Relaxed point defects in BeSiP2 (I-42d)

Each is one defect in a periodic cell, named by the atoms that it adds and removes. Nearby atoms may have rearranged, and its site needn't be the most stable one. Unless it was free, the lattice is the bulk crystal's, which may come from another functional.

One interstitial Si atom (Be12P24Si13, charge +1, atomic moments summing to 0.3 μB), loosely relaxed in r2SCAN+rVV10:
49
Lattice="2.5537 -7.6611 -5.0915 2.5537 7.6611 -5.0915 7.6611 -2.5537 5.0915" pbc="T T T"
Be 5.128 -2.387 -7.541
P 3.911 1.309 -6.421
P 3.801 -3.784 -6.34
P 6.434 -1.31 -6.314
Be 2.64 2.357 -5.195
Si 5.118 -5.116 -5.078
Be 7.663 -2.55 -5.059
Si 5.122 0.003 -5.058
Si 10.189 0.001 -5.083
Be 7.653 2.547 -5.091
P 3.763 -6.389 -3.827
P 6.442 -3.82 -3.813
P 11.52 -3.763 -3.815
P 3.759 -1.274 -3.819
P 8.833 -1.234 -3.791
P 6.479 1.273 -3.787
P 3.868 3.811 -3.808
Be 2.577 -5.089 -2.588
Si 10.168 -2.506 -2.551
Be 7.642 5.104 -2.558
Si 5.117 -7.642 -2.549
Be 7.634 -5.095 -2.549
Si 5.1 -2.55 -2.545
Be 2.556 -0.02 -2.55
Be 7.649 -0.023 -2.51
Si 5.129 2.485 -2.502
P 8.893 -9.025 -1.25
P 6.381 -6.31 -1.268
P 3.828 -3.905 -1.277
P 8.937 -3.897 -1.295
P 1.25 -1.194 -1.281
P 6.37 -1.219 -1.254
P 3.802 1.189 -1.268
P 8.964 1.232 -1.271
P 6.342 3.936 -1.289
Si 2.567 -2.512 -0.058
Be 10.205 -10.196 -0.012
Be 10.191 -5.07 -0.002
Si 7.63 -2.606 -0.021
Be 5.08 -0.015 -0.003
Si 7.593 2.592 -0.004
Si 9.316 1.283 1.225
P 9.011 -6.386 1.252
P 6.289 -3.841 1.281
P 3.884 -1.282 1.275
P 8.976 -1.344 1.266
P 6.247 1.29 1.269
Si 7.68 -5.1 2.507
Si 7.603 -0.024 2.534

P in place of one Be atom (Be11P25Si12, charge +3), relaxed in r2SCAN+rVV10:
48
Lattice="2.5537 -7.6611 -5.0915 2.5537 7.6611 -5.0915 7.6611 -2.5537 5.0915" pbc="T T T"
P 5.105 0.005 -10.177
Be 5.163 -2.563 -7.636
Si 7.682 -0.064 -7.587
Be 5.042 2.576 -7.627
P 3.825 -3.731 -6.37
P 3.836 1.353 -6.352
P 6.364 -1.355 -6.339
Si 5.146 -5.065 -5.163
Be 7.644 -2.58 -5.091
Si 5.091 0.002 -5.075
Be 7.643 2.541 -5.104
Be 2.56 2.562 -5.102
Si 10.165 0.023 -5.029
Si 5.143 5.066 -5.036
P 3.798 -6.341 -3.783
P 11.519 -3.864 -3.786
P 6.428 -3.843 -3.8
P 3.745 -1.283 -3.805
P 8.843 -1.295 -3.815
P 6.45 1.273 -3.828
P 3.763 3.816 -3.815
Be 7.665 -5.104 -2.558
Be 7.635 -0.006 -2.56
Be 2.571 0.058 -2.57
Si 5.118 2.539 -2.558
Si 10.144 2.532 -2.58
Be 7.651 5.042 -2.566
Si 5.1 -2.543 -2.541
Si 10.183 -2.496 -2.502
P 8.91 -8.971 -1.309
P 6.395 -6.316 -1.29
P 3.819 -3.899 -1.293
P 8.938 -3.908 -1.285
P 1.311 -1.227 -1.306
P 6.379 -1.205 -1.275
P 3.844 1.206 -1.276
P 8.935 1.183 -1.284
P 6.371 3.895 -1.274
Si 7.633 2.513 -0.071
Be 10.208 -5.085 -0.006
Si 7.662 -2.547 -0.028
Be 5.126 0.008 -0.007
P 6.314 -3.829 1.238
P 9.015 -1.279 1.247
P 9.002 -6.358 1.268
P 3.923 -1.266 1.283
P 6.327 1.283 1.29
Si 7.734 0.029 2.5

P in place of one Be atom (Be11P25Si12, charge +2, atomic moments summing to 0.4 μB), relaxed in r2SCAN+rVV10:
48
Lattice="2.5537 -7.6611 -5.0915 2.5537 7.6611 -5.0915 7.6611 -2.5537 5.0915" pbc="T T T"
Be 5.16 -2.562 -7.635
Si 7.677 -0.053 -7.613
Be 5.048 2.555 -7.637
P 3.828 -3.737 -6.373
P 6.379 -1.351 -6.35
P 3.827 1.351 -6.346
Si 5.128 -5.088 -5.155
Be 7.649 -2.567 -5.089
Si 5.104 -0.001 -5.084
Si 10.148 0.058 -5.058
Be 7.653 2.543 -5.087
Be 2.554 2.558 -5.083
Si 5.176 5.039 -5.066
P 3.768 -6.37 -3.801
P 6.427 -3.841 -3.817
P 3.76 -1.284 -3.82
P 8.846 -1.273 -3.815
P 6.448 1.275 -3.819
P 3.775 3.822 -3.818
P 11.503 -3.857 -3.745
Be 7.654 -5.099 -2.56
Be 2.593 0.04 -2.584
Si 5.117 2.547 -2.55
Si 10.193 2.535 -2.558
Be 7.651 5.073 -2.557
Si 5.101 -2.555 -2.54
Si 10.171 -2.499 -2.5
Be 7.639 0.002 -2.547
P 8.838 -8.89 -1.311
P 6.357 -6.289 -1.296
P 3.849 -3.944 -1.296
P 8.922 -3.899 -1.274
P 1.432 -1.305 -1.331
P 6.376 -1.208 -1.27
P 3.843 1.205 -1.279
P 8.944 1.198 -1.27
P 6.376 3.906 -1.273
Si 7.64 2.535 -0.051
Be 10.208 -5.089 -0.01
Si 7.646 -2.551 -0.005
Be 5.119 0.005 -0.008
P 10.188 5.083 -0.05
P 9 -6.369 1.262
P 6.32 -3.832 1.283
P 3.922 -1.275 1.271
P 9 -1.28 1.27
P 6.322 1.29 1.278
Si 7.698 0.035 2.515

Be in place of one P atom (Be13P23Si12, charge +1), loosely relaxed in r2SCAN+rVV10:
48
Lattice="2.5537 -7.6611 -5.0915 2.5537 7.6611 -5.0915 7.6611 -2.5537 5.0915" pbc="T T T"
Be 5.145 -2.53 -7.668
Si 7.595 -0.049 -7.539
Be 4.877 2.769 -7.405
P 3.827 -3.678 -6.453
P 3.856 1.283 -6.355
P 6.388 -1.424 -6.29
Si 5.032 -5.05 -5.181
Be 7.674 -2.605 -5.054
Si 5.141 -0.037 -5.057
Si 10.199 -0.011 -5.075
Be 7.68 2.537 -5.079
Be 2.574 2.561 -5.09
Si 5.127 5.119 -5.057
Be 4.038 -6.353 -3.798
P 6.422 -3.865 -3.823
P 11.568 -3.821 -3.819
P 3.759 -1.281 -3.812
P 8.873 -1.291 -3.805
P 6.467 1.278 -3.812
P 3.787 3.828 -3.823
Be 7.635 -5.131 -2.56
Si 5.12 -2.553 -2.563
Si 10.204 -2.56 -2.551
Be 2.573 0.029 -2.57
Be 7.662 -0.004 -2.546
Si 5.124 2.554 -2.542
P 8.953 -8.935 -1.294
P 6.39 -6.337 -1.256
P 3.859 -3.895 -1.26
P 8.917 -3.9 -1.293
P 1.324 -1.206 -1.288
P 6.367 -1.196 -1.274
P 3.817 1.24 -1.289
P 8.967 1.199 -1.286
P 6.408 3.898 -1.268
Be 9.961 4.883 -0.274
Be 10.228 -5.078 -0.041
Si 7.658 -2.539 -0.024
Be 5.078 0.022 -0.017
Si 7.673 2.534 -0.022
P 9.038 -6.387 1.227
P 6.312 1.283 1.248
P 6.335 -3.82 1.267
P 9.008 -1.272 1.252
P 3.89 -1.244 1.297
Si 7.675 -5.103 2.538
Si 7.684 0.042 2.501
Be 5.117 -2.558 2.551

Be in place of one P atom (Be13P23Si12, charge +3), relaxed in r2SCAN+rVV10:
48
Lattice="2.5537 -7.6611 -5.0915 2.5537 7.6611 -5.0915 7.6611 -2.5537 5.0915" pbc="T T T"
Be 5.336 0.044 -7.705
Be 5.144 -2.548 -7.627
Be 4.982 2.74 -7.543
P 3.796 -3.741 -6.369
P 3.913 1.261 -6.438
P 6.423 -1.324 -6.336
Si 5.275 -4.928 -5.277
Be 7.739 -2.599 -5.086
Be 2.576 2.612 -5.091
Si 5.145 -0.016 -5.002
P 6.436 -3.829 -3.789
P 11.545 -3.811 -3.798
P 3.75 -1.273 -3.812
P 8.865 -1.244 -3.841
P 6.475 1.317 -3.818
P 3.791 3.857 -3.822
Si 5.07 -7.564 -2.632
Be 7.691 -5.11 -2.562
Si 10.135 -2.556 -2.568
Be 2.549 0.032 -2.577
Be 7.655 0.012 -2.562
Si 5.134 2.582 -2.553
Si 5.102 -2.513 -2.538
P 8.953 -8.949 -1.297
P 6.356 -6.273 -1.312
P 3.846 -3.879 -1.276
P 8.918 -3.888 -1.276
P 1.303 -1.191 -1.288
P 6.389 -1.179 -1.283
P 3.841 1.204 -1.293
P 8.988 1.2 -1.322
P 6.432 3.909 -1.285
Be 10.086 5.001 -0.175
Si 7.636 -7.637 -0.052
Si 7.682 2.499 -0.075
Be 5.121 -5.078 -0.016
Be 10.21 -5.065 -0.017
Si 2.57 -2.522 -0.005
Si 7.653 -2.527 -0.021
Be 5.126 0.022 -0.01
P 9.004 -6.365 1.205
P 9.04 -1.267 1.221
P 6.317 -3.795 1.253
P 3.882 -1.224 1.26
P 6.35 1.298 1.26
Si 7.668 -5.069 2.513
Be 5.119 -2.52 2.527
Si 7.699 0.001 2.488

Be in place of one P atom (Be13P23Si12, charge +2, atomic moments summing to 0.5 μB), loosely relaxed in r2SCAN+rVV10:
48
Lattice="2.5537 -7.6611 -5.0915 2.5537 7.6611 -5.0915 7.6611 -2.5537 5.0915" pbc="T T T"
Be 5.353 0.009 -7.691
Be 5.137 -2.546 -7.622
Be 4.988 2.733 -7.555
P 3.839 -3.728 -6.385
P 3.927 1.255 -6.441
P 6.436 -1.349 -6.314
Si 5.107 -5.091 -5.128
Be 7.72 -2.625 -5.061
Be 2.58 2.619 -5.083
Si 5.156 -0.031 -4.999
P 6.432 -3.836 -3.822
P 11.551 -3.789 -3.816
P 3.755 -1.279 -3.813
P 8.861 -1.244 -3.844
P 6.471 1.327 -3.818
P 3.8 3.87 -3.827
Si 5.038 -7.569 -2.631
Be 7.666 -5.093 -2.575
Si 10.139 -2.55 -2.574
Si 5.128 -2.53 -2.557
Be 2.577 0.042 -2.571
Be 7.654 0.018 -2.567
Si 5.118 2.58 -2.537
P 8.96 -8.934 -1.307
P 6.355 -6.283 -1.324
P 3.85 -3.875 -1.286
P 8.922 -3.886 -1.283
P 1.309 -1.179 -1.293
P 6.391 -1.18 -1.286
P 3.839 1.23 -1.288
P 8.992 1.206 -1.322
P 6.438 3.916 -1.287
Be 10.101 5.034 -0.168
Si 7.632 -7.638 -0.056
Si 7.683 2.508 -0.073
Be 5.121 -5.084 -0.021
Be 10.231 -5.076 -0.045
Si 2.576 -2.516 -0.013
Si 7.666 -2.517 -0.025
Be 5.116 0.035 -0.032
P 9.006 -6.362 1.194
P 6.324 -3.791 1.247
P 9.04 -1.256 1.232
P 3.878 -1.212 1.257
P 6.346 1.306 1.253
Si 7.676 -5.065 2.511
Be 5.12 -2.511 2.523
Si 7.71 0.043 2.501

Si in place of one Be atom (Be11P24Si13, charge +2), loosely relaxed in r2SCAN+rVV10:
48
Lattice="2.5537 -7.6611 -5.0915 2.5537 7.6611 -5.0915 7.6611 -2.5537 5.0915" pbc="T T T"
Be 5.14 -2.569 -7.631
Si 7.683 -0.041 -7.596
Be 5.067 2.577 -7.624
P 3.827 -3.747 -6.363
P 6.372 -1.352 -6.352
P 3.836 1.35 -6.357
Si 5.141 -5.074 -5.135
Be 7.653 -2.565 -5.093
Si 5.101 0 -5.084
Si 10.179 0.023 -5.055
Be 7.648 2.547 -5.099
Si 5.132 5.073 -5.058
P 3.81 -6.337 -3.772
P 11.506 -3.872 -3.777
P 6.445 -3.829 -3.811
P 3.761 -1.28 -3.815
P 8.858 -1.285 -3.818
P 6.448 1.276 -3.825
P 3.761 3.819 -3.816
Be 7.662 -5.103 -2.558
Be 2.573 0.034 -2.574
Be 7.642 -0.005 -2.558
Si 5.112 2.544 -2.553
Si 10.166 2.529 -2.576
Be 7.641 5.067 -2.573
Si 5.105 -2.547 -2.543
Si 10.185 -2.516 -2.507
P 8.896 -8.96 -1.323
P 6.39 -6.309 -1.279
P 3.826 -3.899 -1.282
P 8.931 -3.904 -1.276
P 1.318 -1.247 -1.32
P 6.38 -1.206 -1.274
P 3.836 1.206 -1.276
P 8.933 1.19 -1.28
P 6.375 3.899 -1.275
Si 7.632 2.521 -0.05
Si 10.213 -10.212 0.002
Be 10.212 -5.09 -0.005
Si 7.656 -2.55 -0.017
Be 5.114 0.001 -0.008
Be 10.217 0.002 -0.008
P 9.004 -6.37 1.266
P 6.313 -3.83 1.254
P 3.904 -1.27 1.272
P 9.008 -1.28 1.256
P 6.317 1.278 1.277
Si 7.708 0.026 2.507

P in place of one Si atom (Be24P49Si23, charge +1), relaxed in r2SCAN+rVV10:
96
Lattice="-7.6611 -7.6611 -5.0915 7.6611 -7.6611 -5.0915 5.1074 -5.1074 10.1831" pbc="T T T"
P 1.21 -14.043 -8.916
Be 0.032 -12.769 -7.628
P 1.288 -11.548 -6.363
P -1.257 -13.996 -6.347
Be 2.554 -17.874 -5.07
Be -2.549 -12.766 -5.069
Be 2.554 -12.773 -5.111
Si -5.102 -10.215 -5.085
Si 0.006 -10.202 -5.092
Si 5.102 -10.229 -5.103
Be -2.555 -7.654 -5.083
P 3.774 -16.603 -3.819
P 1.326 -14.069 -3.837
P -1.341 -11.479 -3.819
P 3.756 -11.502 -3.818
P -3.767 -8.94 -3.806
P 1.348 -8.926 -3.822
P 6.447 -8.949 -3.826
P -1.337 -6.376 -3.823
P 3.776 -6.376 -3.804
Si 5.107 -12.778 -2.553
Be 2.554 -10.212 -2.556
Si -5.101 -7.635 -2.551
Be -2.547 -5.102 -2.552
Be 2.556 -15.35 -2.549
Si -0.022 -12.762 -2.541
Be -2.551 -10.209 -2.537
Be 7.636 -10.215 -2.54
Si 0.003 -7.651 -2.544
Si 5.106 -7.686 -2.55
Be 2.556 -5.104 -2.538
P 1.284 -16.532 -1.262
P 3.825 -14.117 -1.283
P -3.836 -11.413 -1.272
P 1.286 -11.433 -1.29
P 6.38 -11.437 -1.275
P -1.268 -9.001 -1.274
P 3.828 -9.007 -1.273
P 8.921 -8.987 -1.257
P -3.823 -6.314 -1.275
P 1.278 -6.31 -1.268
P -1.27 -3.9 -1.277
P 3.843 -3.903 -1.269
Si 2.569 -17.88 0.009
Be 0.005 -15.316 0.007
Be 5.105 -15.333 0.001
Si -2.56 -12.759 0.012
Si 2.563 -12.767 -0.005
Si 7.662 -12.776 0
Be 0.003 -10.221 -0.009
Be 5.111 -10.215 -0.02
Si -2.546 -7.662 -0.001
Si 2.551 -7.658 0.001
P 7.663 -7.662 -0.001
Be 0.001 -5.099 0.009
Be 0.004 -0.008 -0.003
P 3.903 -16.611 1.292
P 1.221 -14.039 1.274
P 6.313 -14.046 1.27
P -1.202 -11.493 1.271
P 3.911 -11.487 1.271
P 9.01 -11.5 1.273
P 1.213 -8.945 1.267
P 6.337 -8.917 1.254
P -1.204 -6.387 1.271
P 3.893 -6.377 1.272
P 1.213 -3.816 1.287
Si 7.671 -15.318 2.535
Be 0.006 -12.768 2.547
Be 5.111 -12.769 2.548
Si -2.543 -10.22 2.549
Si 2.562 -10.215 2.543
Be 0.003 -7.666 2.542
Be 5.113 -7.631 2.54
Si 2.559 -15.32 2.553
Be 10.222 -12.774 2.551
Si 7.693 -10.216 2.553
Si 2.553 -5.1 2.555
P -1.268 -13.982 3.817
P 3.827 -13.972 3.823
P 8.939 -13.98 3.817
P 1.284 -11.556 3.817
P 11.499 -11.561 3.82
P 6.392 -11.547 3.81
P -1.275 -8.871 3.816
P 3.848 -8.87 3.8
P 1.28 -6.454 3.815
P 6.383 -6.445 3.826
Be 7.674 -12.762 5.091
Si 0.007 -10.21 5.085
Si 5.116 -10.207 5.089
Be 2.565 -7.66 5.081
P 1.352 -8.938 6.355
P 6.459 -8.937 6.365
P 3.764 -6.386 6.365
Si 5.114 -7.659 7.637

Be in place of one Si atom (Be25P48Si23, charge -2), relaxed in r2SCAN+rVV10:
96
Lattice="-7.6611 -7.6611 -5.0915 7.6611 -7.6611 -5.0915 5.1074 -5.1074 10.1831" pbc="T T T"
Be -0.005 -15.316 -10.177
P 1.21 -14.05 -8.898
Be -0.046 -12.795 -7.621
P 1.269 -11.572 -6.367
P -1.229 -14.023 -6.318
Be 2.53 -12.792 -5.058
Si -0.006 -10.235 -5.089
Si 5.111 -10.198 -5.069
Be -2.557 -7.672 -5.094
Be 2.547 -7.659 -5.09
P 1.301 -14.089 -3.872
P 3.746 -16.59 -3.821
P -1.343 -11.507 -3.818
P 3.763 -11.488 -3.821
P -3.771 -8.936 -3.822
P 1.34 -8.949 -3.821
P 6.453 -8.927 -3.806
P -1.349 -6.388 -3.817
P 3.765 -6.394 -3.823
Be 2.522 -15.278 -2.568
Si 0.05 -12.806 -2.588
Be -2.554 -10.223 -2.557
Be 2.557 -5.111 -2.553
Si 5.108 -12.754 -2.533
Be 2.556 -10.215 -2.533
Be 7.702 -10.186 -2.525
Si -5.147 -7.71 -2.505
Si 0.001 -7.667 -2.546
Si 5.146 -7.611 -2.504
Be -2.563 -5.114 -2.536
P 1.265 -16.532 -1.293
P 3.831 -14.108 -1.272
P -3.836 -11.426 -1.274
P 1.265 -11.428 -1.27
P 6.388 -11.41 -1.274
P -1.283 -9.005 -1.272
P 3.843 -8.999 -1.277
P -3.846 -6.323 -1.275
P 1.276 -6.322 -1.276
P -1.284 -3.891 -1.266
P 3.832 -3.899 -1.274
P 8.891 -8.961 -1.224
Be 5.101 -15.316 -0.001
Si -2.545 -12.774 -0.023
Si 2.55 -12.762 0
Si 7.661 -12.752 0.002
Be 0.001 -10.214 0.002
Be 5.129 -10.185 0.034
Be 10.185 -10.192 -0.035
Si -2.569 -7.657 -0.001
Si 2.569 -7.664 -0.003
Be 7.66 -7.661 0
Be 0 -5.11 -0.001
Be 5.135 -5.135 -0.037
Si 2.557 -2.556 -0.004
P 6.356 -8.89 1.223
P 3.891 -16.601 1.259
P 1.204 -14.047 1.269
P 6.318 -14.043 1.272
P -1.219 -11.491 1.272
P 3.896 -11.492 1.27
P 8.997 -11.48 1.273
P 1.211 -8.93 1.274
P -1.218 -6.383 1.274
P 3.907 -6.39 1.271
P 1.207 -3.831 1.268
Si 2.552 -15.327 2.539
Be -0.003 -12.767 2.544
Be 5.106 -12.766 2.549
Be 10.205 -12.76 2.54
Si -2.568 -10.203 2.538
Si 2.556 -10.213 2.546
Si 7.609 -10.174 2.501
Be -0.002 -7.657 2.55
Be 5.132 -7.701 2.524
Si 2.56 -5.111 2.534
Si 7.65 -15.325 2.559
P -1.283 -13.977 3.818
P 3.831 -13.988 3.816
P 8.936 -13.979 3.819
P 1.277 -11.557 3.82
P 6.39 -11.556 3.817
P 11.488 -11.553 3.816
P -1.28 -8.875 3.821
P 3.824 -8.87 3.823
P 6.391 -6.451 3.802
P 1.277 -6.443 3.822
Si -0.009 -10.225 5.105
Si 5.105 -10.224 5.086
Si 10.191 -10.208 5.08
Be 2.548 -7.662 5.096
Be 7.657 -7.663 5.079
P 1.337 -8.938 6.37
P 6.445 -8.941 6.361
P 3.767 -6.378 6.361
Si 5.104 -7.662 7.639
